Relaxed structures from a DFT study of these cases:
- Ti on Ga's site with added H near the interface of amorphous Al2O3 on amorphous InGa3Zn2O8
- Ti on Ga's site near the interface of amorphous Al2O3 on amorphous InGa3Zn2O8

They can include metastable forms and reference structures, such as a clean host or a free molecule. Learned potentials proposed many of the starting structures, and made any amorphous part.

A periodic cell (Al52Ga29HIn10O158TiZn20, charge +2), relaxed in r2SCAN:
271
Lattice="11 0 0 0 11 0 0 0 25.3497" pbc="T T T"
Ga 8.359 3.879 0.222
O 7.865 9.377 0.23
O 0.28 9.903 0.288
In 2.507 3.897 0.426
Zn 7.546 0.323 0.693
Zn 3.601 0.685 0.668
O 5.636 7.189 0.769
Ga 5.542 5.215 0.935
Ga 9.584 9.087 0.922
Ga 3.417 7.324 0.987
O 5.792 3.175 1.2
O 8.943 5.439 1.157
O 3.686 5.46 1.158
In 10.966 6.184 1.223
O 1.506 7.717 1.191
O 8.954 2.803 1.631
O 2.984 2.292 1.674
Zn 10.9 2.88 1.678
O 3.272 10.134 1.741
O 0.372 1.002 1.754
Zn 1.437 9.678 1.902
O 6.264 0.336 2.165
O 8.987 10.546 2.152
O 0.77 4.468 2.313
O 9.859 7.787 2.32
Ga 6.013 2.073 2.607
O 3.924 7.829 2.748
O 6.018 5.47 2.775
Zn 8.308 6.396 2.757
Ga 10.312 0.38 3.126
O 7.264 7.985 3.109
Ga 5.623 7.261 3.223
Zn 8.612 3.684 3.259
Ga 2.785 1.996 3.447
Ga 3.845 9.897 3.448
In 7.287 9.999 3.442
O 0.363 9.821 3.615
O 4.619 2.535 3.849
Zn 4.74 4.569 3.847
O 0.938 6.728 3.877
O 7.232 2.42 3.973
Ga 10.683 8.064 3.96
Ga 1.239 4.832 4.058
O 2.829 0.347 4.167
O 10.002 1.79 4.308
O 8.715 5.227 4.308
Zn 2.793 7.134 4.253
O 5.416 9.822 4.397
O 1.717 2.953 4.564
O 3.096 5.209 4.657
O 2.954 8.894 5.011
O 8.54 10.648 5.01
O 5.189 7.217 5.09
Zn 1.585 10.286 5.14
Ga 8.317 1.511 5.221
Ga 5.497 2.479 5.522
O 5.889 4.284 5.599
O 10.014 7.98 5.647
Zn 10.681 2.948 5.809
O 0.515 4.725 5.819
Ga 4.634 8.823 5.896
O 6.675 1.252 6.227
In 7.802 4.99 6.205
Zn 4.797 5.869 6.337
O 8.767 2.882 6.496
In 2.44 3.842 6.466
Zn 10.716 6.319 6.612
O 4.043 2.41 6.699
In 9.088 9.524 6.709
O 0.607 10.213 6.766
O 4.545 10.416 6.946
O 7.057 9.154 7.332
Ga 6.312 10.815 7.313
O 0.913 2.499 7.423
O 9.143 5.758 7.527
O 6.276 6.019 7.644
O 1.267 7.022 7.59
Zn 1.408 0.658 7.675
O 3.647 5.058 7.691
O 4.178 8.018 7.715
Ga 0.82 8.72 7.913
O 8.838 0.247 8.06
Ga 4.396 1.838 8.396
In 7.967 2.171 8.441
O 10.045 8.838 8.52
Ga 3.782 9.736 8.532
Zn 2.861 6.647 8.665
O 3.057 0.654 8.778
O 6.043 1.033 8.75
Ga 5.361 4.769 8.822
In 6.104 7.802 8.784
O 7.037 3.941 9.011
O 2.034 9.357 9.126
Ga 0.29 2.723 9.179
Zn 8.716 5.058 9.255
O 4.409 3.224 9.606
O 9.576 3.184 9.552
O 0.217 0.849 9.672
O 1.526 3.928 9.844
Ga 9.553 10.908 9.771
O 4.715 6.241 9.881
O 5.156 9.582 9.851
Ga 9.392 7.885 9.953
O 7.643 7.386 10.109
Zn 1.916 0.017 10.303
O 9.966 6.209 10.391
Zn 6.219 0.196 10.585
O 8.151 0.943 10.567
O 2.145 6.803 10.746
Ga 2.996 3.243 10.768
H 3.929 9.524 10.918
O 9.808 9.457 10.991
In 0.622 5.336 11.218
O 2.395 1.634 11.457
O 3.1 9.76 11.46
In 9.117 2.531 11.682
Ti 4.292 6.191 11.7
Zn 7.755 6.293 11.818
Ga 2.142 8.211 11.954
O 5.292 0.986 12.122
O 10.982 3.447 12.111
O 8.231 4.425 12.142
O 3.475 4.491 12.053
O 5.862 6.226 12.354
Zn 3.623 0.311 12.664
Ga 0.983 1.546 12.745
O 10.253 0.936 12.79
Ga 9.88 9.181 12.829
O 3.548 7.485 12.938
O 8.472 7.885 12.952
O 0.622 8.34 13.04
O 0.564 5.659 13.313
O 1.909 0.022 13.465
Ga 6.231 1.756 13.477
O 8.064 2.053 13.654
O 6.035 3.585 13.706
Zn 4.183 4.056 13.778
Al 7.846 4.059 13.828
Al 0.168 4.043 13.906
O 6.687 10.229 13.941
O 1.399 2.744 14.018
Ga 7.194 8.512 14.1
Al 0.656 7.057 14.344
O 9.664 9.99 14.466
Ga 9.441 0.923 14.609
O 9.529 3.981 14.615
O 7.524 5.613 14.749
Al 3.793 7.519 14.75
O 4.222 5.708 14.97
O 5.772 7.625 15.02
O 3.389 9.304 15.078
Al 2.019 10.48 15.121
O 5.534 1.392 15.213
O 2.129 6.838 15.231
O 10.296 7.306 15.427
O 3.331 3.437 15.511
Al 6.514 10.945 15.522
Al 5.905 5.773 15.559
Al 1.536 2.509 15.802
O 0.876 4.311 15.788
Al 2.571 5.148 15.823
Al 8.734 6.477 15.789
O 10.581 1.897 15.872
O 8.126 8.259 15.921
O 8.154 0.361 16.033
O 2.36 0.95 16.025
Al 9.968 9.04 16.016
O 0.706 9.675 16.018
Al 4.819 2.731 16.214
Al 9.825 3.532 16.391
O 5.853 4.157 16.481
O 5.74 9.799 16.563
Al 4.074 9.377 16.724
Al 6.459 8.164 16.819
O 9.038 5.16 16.939
O 8.135 2.869 16.986
O 4.21 7.666 17.049
O 6.785 6.373 17.131
Al 7.361 4.42 17.389
Al 8.066 1.234 17.571
O 2.674 5.323 17.57
O 4.383 1.978 17.701
O 1.645 2.588 17.745
O 2.95 10.208 17.655
Al 1.212 9.646 17.753
Al 2.771 1.039 17.924
O 10.231 9.141 18.028
Al 2.971 6.987 18.142
O 10.415 3.471 18.179
O 1.491 7.97 18.184
O 6.605 0.613 18.329
Al 1.327 4.346 18.352
O 9.467 0.851 18.549
Al 0.028 1.822 18.548
O 6.947 8.521 18.48
O 0.985 0.229 18.565
O 0.237 5.724 18.56
Al 9.579 5.055 18.939
Al 10.87 7.423 18.931
Al 7.365 6.825 18.965
O 9.114 6.876 19.029
O 7.603 4.81 19.094
Al 5.213 1.564 19.242
Al 9.553 10.255 19.349
Al 6.465 10.059 19.409
O 4.81 9.354 19.643
O 3.474 0.935 19.682
O 3.546 6.803 19.772
O 6.063 2.917 20.136
O 2 4.25 20.066
O 6.046 6.444 20.089
O 0.593 1.911 20.244
O 8.061 10.087 20.224
Al 1.097 0.157 20.473
Al 6.224 4.704 20.547
O 5.806 0.465 20.629
O 0.29 7.498 20.649
Al 5 7.838 20.638
O 2.198 9.734 20.577
O 9.882 4.716 20.664
Al 3.871 10.465 20.684
Al 3.038 5.508 20.834
O 10.556 10.311 20.757
Al 1.412 3.041 21.254
O 4.465 4.615 21.403
Al 6.669 1.816 21.497
Al 0.135 5.836 21.539
Al 1.822 8.155 21.532
O 6.351 8.599 21.592
O 1.889 6.259 21.932
O 3.689 8.197 21.885
Al 7.708 9.582 21.897
O 8.349 2.354 21.966
O 7.279 4.892 22.033
Al 8.964 4.22 22.14
O 1.109 0.407 22.265
O 2.783 2.455 22.261
O 0.501 3.991 22.389
O 4.008 10.925 22.486
Al 10.726 10.183 22.587
Al 4.22 3.404 22.678
O 9.196 9.064 22.716
O 7.199 0.114 22.847
O 5.712 2.468 22.848
O 9.864 6.041 22.762
Al 2.578 0.826 23.046
O 0.909 8.831 23.032
Al 8.548 1.376 23.461
Al 6.661 5.772 23.452
O 5.085 6.394 23.467
Al 9.325 7.48 23.548
Al 4.292 7.915 23.49
Al 5.469 10.802 23.529
O 10.044 0.483 23.872
O 9.326 3.766 23.939
O 7.66 7.117 24.049
Al 0.091 3.977 24.068
O 5.467 9.141 24.149
O 4.108 3.494 24.437
O 2.96 8.025 24.64
O 2.158 0.559 24.698
Al 5.764 2.598 24.766
O 6.696 4.573 24.823
Al 1.129 8.396 24.779
O 5.184 0.865 24.903
O 7.596 1.925 24.866
O 0.976 5.178 24.989
O 10.341 7.709 24.988
O 0.558 2.608 25.087
Al 6.656 8.195 25.079
Al 0.452 0.759 25.23

A periodic cell (Al52Ga29HIn10O158TiZn20), relaxed in r2SCAN:
271
Lattice="11 0 0 0 11 0 0 0 25.3497" pbc="T T T"
Ga 8.366 3.906 0.215
O 7.877 9.385 0.21
O 0.292 9.909 0.276
In 2.51 3.909 0.438
Zn 7.595 0.343 0.7
Zn 3.606 0.677 0.676
O 5.596 7.202 0.704
Ga 5.54 5.234 0.938
Ga 9.596 9.092 0.913
Ga 3.452 7.353 0.992
O 8.963 5.465 1.124
O 5.791 3.192 1.192
O 3.685 5.476 1.155
In 10.996 6.193 1.237
O 1.527 7.733 1.183
O 8.984 2.817 1.589
O 2.993 2.287 1.664
Zn 10.926 2.868 1.694
O 3.301 10.095 1.714
O 0.382 0.988 1.761
Zn 1.448 9.701 1.902
O 6.28 0.343 2.144
O 9.008 10.562 2.117
O 0.813 4.461 2.296
O 9.875 7.799 2.31
Ga 6.039 2.083 2.597
Zn 8.313 6.404 2.734
O 6.018 5.501 2.769
O 3.946 7.824 2.779
O 7.263 8.002 3.046
Ga 10.312 0.374 3.156
Zn 8.693 3.666 3.257
Ga 5.64 7.272 3.308
Ga 2.812 1.995 3.444
Ga 3.867 9.865 3.435
In 7.309 10.014 3.431
O 0.392 9.822 3.611
O 4.642 2.522 3.836
Zn 4.761 4.557 3.845
O 0.965 6.723 3.831
O 7.282 2.441 3.917
Ga 10.71 8.061 3.95
O 2.858 0.327 4.126
Ga 1.279 4.821 4.054
O 10.017 1.861 4.262
O 8.739 5.245 4.267
Zn 2.794 7.149 4.301
O 5.444 9.796 4.376
O 1.762 2.962 4.559
O 3.129 5.233 4.672
O 8.648 10.677 4.927
O 3.003 8.9 5.061
Zn 1.624 10.306 5.15
Ga 8.327 1.532 5.193
O 5.255 7.22 5.159
Ga 5.48 2.457 5.536
O 5.896 4.261 5.563
O 10.041 7.971 5.63
Zn 10.7 2.94 5.834
O 0.526 4.727 5.796
Ga 4.708 8.849 5.927
O 6.673 1.19 6.119
In 7.824 4.988 6.162
Zn 4.799 5.815 6.344
O 8.761 2.898 6.477
In 2.439 3.861 6.519
Zn 10.732 6.313 6.603
O 4.039 2.413 6.711
In 9.143 9.549 6.673
O 0.585 10.233 6.733
O 4.645 10.414 6.999
O 7.093 9.124 7.269
O 0.928 2.515 7.434
Ga 6.44 10.839 7.351
O 9.148 5.778 7.498
O 6.305 5.93 7.618
O 1.29 7.021 7.565
Zn 1.386 0.651 7.727
O 3.666 5.08 7.752
O 4.253 8.024 7.796
Ga 0.831 8.726 7.867
O 8.753 0.248 8.043
Ga 4.404 1.828 8.404
In 8.036 2.247 8.467
O 10.08 8.914 8.539
Ga 3.79 9.756 8.542
O 6.089 1.081 8.738
Zn 2.883 6.69 8.667
In 6.217 7.729 8.694
O 3.081 0.633 8.803
Ga 5.419 4.743 8.888
O 2.052 9.332 9.071
Ga 0.36 2.75 9.219
O 7.107 3.977 9.162
Zn 8.782 5.123 9.253
O 0.249 0.84 9.649
O 4.462 3.205 9.63
O 9.649 3.251 9.555
Ga 9.569 10.905 9.748
O 1.615 3.962 9.863
O 5.255 9.664 9.888
O 4.898 6.23 9.981
O 7.736 7.328 10.03
Ga 9.471 7.924 9.971
Zn 1.927 10.972 10.348
O 10.099 6.26 10.367
Zn 6.323 0.424 10.623
O 8.221 1.029 10.556
H 4.663 9.479 10.662
Ga 3.068 3.265 10.812
O 2.392 6.851 10.806
O 9.756 9.482 11.038
In 0.738 5.39 11.213
O 3.101 9.799 11.415
O 2.41 1.679 11.498
In 9.137 2.619 11.678
Ti 4.281 6.347 11.723
Zn 7.764 6.303 11.745
O 3.636 4.587 12.041
Ga 2.191 8.346 11.995
O 5.279 1.092 12.107
O 10.98 3.534 12.097
O 8.176 4.489 12.166
O 5.915 6.933 12.398
Zn 3.637 0.245 12.61
O 10.245 1.045 12.829
Ga 1.015 1.525 12.778
Ga 9.8 9.109 12.872
O 8.43 7.824 12.978
O 0.602 8.32 13.009
O 3.47 7.492 13.079
O 0.731 5.636 13.32
O 1.914 0.029 13.514
Ga 6.185 1.896 13.454
Ga 6.702 8.251 13.57
O 8.026 2.134 13.65
O 5.992 3.703 13.729
Zn 4.112 4.111 13.826
O 6.533 10.047 13.786
Al 0.171 4.06 13.869
Al 7.836 4.106 13.855
O 1.387 2.764 14.035
Al 0.72 7.062 14.302
O 9.693 10.011 14.468
Ga 9.436 0.94 14.593
O 9.541 4.057 14.608
O 7.488 5.624 14.805
Al 3.747 7.527 14.919
O 4.195 5.71 15.046
O 5.77 7.614 15.11
O 3.398 9.338 15.134
O 5.513 1.369 15.151
Al 2.017 10.48 15.161
O 2.09 6.837 15.333
O 10.34 7.284 15.335
Al 6.474 10.848 15.331
O 3.31 3.432 15.538
Al 5.876 5.787 15.65
Al 8.784 6.495 15.732
Al 1.501 2.509 15.819
O 0.845 4.3 15.848
O 8.067 0.379 15.921
O 10.56 1.919 15.882
Al 2.534 5.141 15.873
Al 9.971 8.997 15.975
O 2.326 0.957 16.06
O 8.288 8.215 16.108
O 0.7 9.661 16.055
Al 4.814 2.704 16.203
Al 9.845 3.578 16.388
O 5.841 4.133 16.515
O 5.773 9.804 16.539
Al 6.628 8.22 16.765
Al 4.104 9.39 16.782
O 9.03 5.196 16.944
O 8.147 2.882 16.96
O 4.079 7.66 17.007
O 6.716 6.383 17.2
Al 7.368 4.428 17.387
Al 8.03 1.22 17.487
O 2.644 5.304 17.617
O 4.374 1.954 17.691
O 2.944 10.215 17.687
O 1.621 2.589 17.771
Al 1.195 9.639 17.789
Al 2.749 1.043 17.936
O 10.26 9.136 18.112
O 10.401 3.492 18.196
Al 2.92 6.981 18.153
O 1.47 7.972 18.245
O 6.606 0.626 18.341
Al 1.275 4.348 18.368
O 9.441 0.841 18.483
Al 0 1.827 18.539
O 6.931 8.549 18.488
O 0.97 0.239 18.583
O 0.206 5.748 18.59
Al 9.55 5.076 18.962
Al 7.332 6.846 18.954
Al 10.83 7.452 18.97
O 7.598 4.791 19.102
O 9.078 6.881 19.095
Al 5.21 1.565 19.234
Al 6.459 10.072 19.413
Al 9.545 10.276 19.35
O 4.792 9.367 19.629
O 3.459 0.954 19.696
O 3.543 6.808 19.773
O 6.051 2.915 20.137
O 1.973 4.26 20.079
O 6.039 6.448 20.102
O 0.556 1.926 20.249
O 8.055 10.118 20.232
Al 1.08 0.177 20.479
Al 6.225 4.705 20.537
O 5.787 0.466 20.632
Al 4.989 7.847 20.627
O 2.177 9.751 20.584
O 9.88 4.712 20.679
O 0.268 7.508 20.688
Al 3.856 10.473 20.683
Al 3.031 5.51 20.83
O 10.533 10.349 20.775
Al 1.398 3.043 21.258
O 4.455 4.608 21.387
Al 6.661 1.815 21.492
Al 1.812 8.167 21.537
Al 0.134 5.837 21.553
O 6.343 8.624 21.569
O 1.893 6.27 21.935
O 3.682 8.225 21.875
Al 7.705 9.595 21.894
O 8.341 2.358 21.957
O 7.273 4.891 22.031
Al 8.955 4.22 22.14
O 1.102 0.429 22.272
O 2.776 2.463 22.261
O 0.51 4.003 22.401
O 3.999 10.935 22.485
Al 10.718 10.199 22.595
Al 4.215 3.41 22.672
O 9.19 9.071 22.718
O 7.194 0.129 22.839
O 5.707 2.474 22.843
O 9.858 6.04 22.775
O 0.911 8.852 23.035
Al 2.575 0.837 23.05
Al 6.656 5.785 23.44
O 5.082 6.405 23.4
Al 8.546 1.397 23.461
Al 4.295 7.926 23.476
Al 5.465 10.82 23.521
Al 9.326 7.487 23.552
O 10.034 0.493 23.876
O 9.326 3.749 23.927
O 7.653 7.132 24.037
Al 0.091 3.976 24.075
O 5.472 9.156 24.128
O 4.107 3.513 24.429
O 2.968 8.033 24.628
O 2.161 0.561 24.701
Al 5.757 2.607 24.765
O 6.698 4.597 24.817
Al 1.142 8.406 24.779
O 5.165 0.881 24.889
O 7.583 1.934 24.858
O 0.976 5.183 24.985
O 10.353 7.716 24.981
O 0.563 2.606 25.085
Al 6.656 8.216 25.069
Al 0.457 0.763 25.24

A periodic cell (Al52Ga29HIn10O158TiZn20), relaxed in r2SCAN:
271
Lattice="11 0 0 0 11 0 0 0 25.3497" pbc="T T T"
Ga 8.358 3.916 0.222
O 7.864 9.386 0.199
O 0.277 9.91 0.266
In 2.499 3.909 0.442
Zn 7.58 0.344 0.71
Zn 3.597 0.681 0.678
O 5.592 7.197 0.699
Ga 9.58 9.096 0.912
Ga 5.53 5.235 0.951
Ga 3.433 7.351 0.989
O 8.949 5.474 1.134
O 5.776 3.198 1.197
O 3.674 5.477 1.151
In 10.985 6.195 1.242
O 1.512 7.737 1.181
O 8.971 2.826 1.594
O 2.983 2.287 1.667
Zn 10.915 2.86 1.702
O 3.285 10.094 1.703
O 0.354 0.978 1.765
Zn 1.427 9.726 1.896
O 8.982 10.563 2.107
O 6.267 0.357 2.159
O 0.801 4.457 2.295
O 9.861 7.803 2.308
Ga 6.029 2.098 2.608
Zn 8.302 6.408 2.749
O 6.004 5.508 2.782
O 3.932 7.821 2.767
O 7.252 8.008 3.055
Ga 10.268 0.376 3.17
Zn 8.704 3.671 3.272
Ga 5.625 7.285 3.312
Ga 2.809 2.002 3.448
Ga 3.846 9.858 3.425
In 7.286 10.02 3.449
O 0.373 9.832 3.601
O 0.946 6.715 3.828
O 4.634 2.536 3.852
O 7.269 2.469 3.925
Zn 4.766 4.568 3.883
Ga 10.706 8.069 3.941
O 2.852 0.33 4.116
Ga 1.26 4.812 4.056
O 9.995 1.905 4.242
O 8.735 5.254 4.287
Zn 2.787 7.133 4.287
O 5.415 9.773 4.37
O 1.744 2.953 4.562
O 3.106 5.219 4.674
O 8.696 10.71 4.873
O 2.957 8.895 5.032
O 5.196 7.22 5.148
Zn 1.605 10.319 5.13
Ga 8.305 1.547 5.194
Ga 5.474 2.445 5.553
O 5.899 4.255 5.605
O 10.043 8 5.625
Zn 10.703 2.918 5.833
O 0.51 4.721 5.802
Ga 4.641 8.85 5.936
O 6.65 1.137 6.083
In 7.832 4.985 6.188
Zn 4.836 5.835 6.371
O 8.746 2.893 6.491
In 2.44 3.865 6.51
Zn 10.712 6.326 6.564
O 4.026 2.413 6.721
In 9.15 9.601 6.651
O 0.582 10.278 6.725
O 4.556 10.411 6.993
O 7.107 9.154 7.139
O 0.94 2.486 7.414
Ga 6.338 10.81 7.365
O 9.157 5.804 7.525
O 1.254 7.033 7.541
O 6.333 5.981 7.647
Zn 1.522 0.644 7.688
O 3.683 5.078 7.749
O 4.249 8.003 7.767
Ga 0.837 8.754 7.83
O 8.811 0.256 8.046
Ga 4.416 1.869 8.429
In 8.021 2.215 8.478
Zn 2.887 6.72 8.523
O 10.08 8.893 8.511
O 6.105 1.142 8.693
In 6.265 7.829 8.664
Ga 3.878 9.736 8.668
O 3.118 0.665 8.859
Ga 5.442 4.775 8.904
O 2.074 9.358 9.004
O 7.11 3.974 9.129
Ga 0.348 2.727 9.186
Zn 8.765 5.082 9.234
O 4.468 3.25 9.648
O 9.643 3.24 9.558
O 5.507 9.648 9.621
O 0.241 0.857 9.684
O 1.593 3.956 9.832
Ga 9.577 10.921 9.753
Ga 9.435 7.957 9.941
O 4.926 6.221 10.023
O 7.698 7.379 10.138
Zn 1.882 10.972 10.32
O 10.008 6.281 10.512
Zn 6.293 0.214 10.551
O 8.198 0.992 10.557
Ga 3.047 3.269 10.793
O 2.363 6.877 10.825
O 9.793 9.489 11.033
In 0.728 5.354 11.21
H 6.426 7.427 11.391
O 3.029 9.818 11.352
O 2.423 1.696 11.511
Ti 4.099 6.388 11.632
In 9.149 2.55 11.682
Zn 8.392 6.259 11.857
O 3.546 4.626 12.033
Ga 2.18 8.407 12.04
O 5.317 1.029 12.052
O 10.974 3.51 12.104
O 8.201 4.426 12.184
O 5.89 7.303 12.209
Zn 3.656 0.222 12.523
O 10.265 1.001 12.845
Ga 1.036 1.506 12.783
Ga 9.855 9.178 12.877
O 8.498 7.845 13.017
O 0.608 8.332 13.05
O 3.461 7.499 13.093
O 0.657 5.641 13.322
Ga 6.19 1.832 13.412
O 1.947 0.016 13.508
Ga 6.762 8.329 13.582
O 8.029 2.098 13.664
O 5.99 3.655 13.686
Zn 4.134 4.123 13.79
O 6.628 10.113 13.812
Al 0.159 4.043 13.874
Al 7.827 4.052 13.868
O 1.371 2.749 14.045
Al 0.714 7.053 14.324
O 9.704 10.014 14.499
Ga 9.445 0.934 14.621
O 9.535 4.019 14.623
O 7.5 5.612 14.778
Al 3.754 7.526 14.917
O 4.218 5.711 15.026
O 5.527 1.37 15.145
O 5.795 7.617 15.061
O 3.412 9.332 15.139
Al 2.038 10.481 15.158
O 2.102 6.816 15.326
O 10.349 7.275 15.376
Al 6.502 10.876 15.367
O 3.322 3.434 15.514
Al 5.894 5.789 15.633
Al 8.781 6.493 15.741
Al 1.503 2.504 15.824
O 10.571 1.909 15.911
O 0.852 4.296 15.85
Al 2.549 5.127 15.866
O 8.093 0.38 15.964
Al 9.985 8.994 16.002
O 2.339 0.958 16.061
O 8.29 8.216 16.101
O 0.722 9.657 16.055
Al 4.822 2.703 16.183
Al 9.846 3.568 16.4
O 5.857 4.132 16.49
O 5.783 9.797 16.532
Al 6.637 8.22 16.761
Al 4.116 9.387 16.783
O 9.027 5.188 16.943
O 8.15 2.877 16.983
O 4.099 7.653 16.994
O 6.724 6.386 17.181
Al 7.367 4.422 17.389
Al 8.039 1.222 17.52
O 2.658 5.299 17.611
O 4.387 1.964 17.682
O 2.96 10.217 17.687
O 1.632 2.59 17.772
Al 1.216 9.642 17.786
Al 2.763 1.047 17.933
Al 2.931 6.976 18.144
O 10.263 9.136 18.098
O 10.41 3.491 18.201
O 1.482 7.972 18.236
O 6.606 0.618 18.346
Al 1.282 4.349 18.363
O 9.451 0.843 18.507
Al 0.01 1.824 18.538
O 6.932 8.544 18.487
O 0.979 0.237 18.581
O 0.211 5.749 18.577
Al 9.555 5.077 18.958
Al 7.335 6.842 18.955
Al 10.84 7.449 18.96
O 7.595 4.801 19.1
O 9.084 6.883 19.084
Al 5.216 1.565 19.231
Al 6.459 10.062 19.424
Al 9.551 10.27 19.352
O 4.788 9.366 19.624
O 3.469 0.959 19.688
O 3.545 6.806 19.768
O 6.057 2.914 20.136
O 1.968 4.263 20.079
O 6.038 6.448 20.099
O 0.562 1.923 20.248
O 8.06 10.117 20.232
Al 1.081 0.176 20.48
Al 6.221 4.705 20.54
O 5.785 0.465 20.634
Al 4.986 7.847 20.624
O 2.183 9.755 20.582
O 9.879 4.715 20.676
O 0.272 7.507 20.678
Al 3.862 10.48 20.681
Al 3.029 5.511 20.829
O 10.539 10.338 20.774
Al 1.393 3.046 21.259
O 4.451 4.604 21.383
Al 6.658 1.814 21.497
Al 1.811 8.171 21.536
Al 0.132 5.839 21.551
O 6.342 8.635 21.552
O 1.891 6.271 21.934
O 3.68 8.224 21.872
Al 7.704 9.6 21.896
O 8.338 2.361 21.962
O 7.27 4.892 22.031
Al 8.954 4.225 22.142
O 1.098 0.428 22.273
O 2.77 2.464 22.261
O 0.5 4.002 22.402
O 3.994 10.939 22.485
Al 10.715 10.199 22.597
Al 4.209 3.41 22.674
O 9.187 9.073 22.717
O 7.188 0.132 22.839
O 5.702 2.476 22.844
O 9.852 6.045 22.767
O 0.906 8.85 23.032
Al 2.569 0.839 23.053
Al 6.649 5.78 23.443
O 5.076 6.402 23.387
Al 8.538 1.399 23.466
Al 4.285 7.921 23.476
Al 5.458 10.82 23.524
Al 9.318 7.487 23.55
O 10.028 0.496 23.872
O 9.318 3.759 23.932
O 7.645 7.13 24.031
Al 0.084 3.976 24.079
O 5.465 9.152 24.121
O 4.097 3.51 24.43
O 2.957 8.028 24.624
O 2.15 0.565 24.703
Al 5.751 2.61 24.77
O 6.689 4.595 24.821
Al 1.13 8.404 24.78
O 5.16 0.881 24.892
O 7.574 1.934 24.862
O 0.966 5.184 24.988
O 10.342 7.715 24.98
O 0.553 2.606 25.089
Al 6.648 8.213 25.066
Al 0.444 0.764 25.242
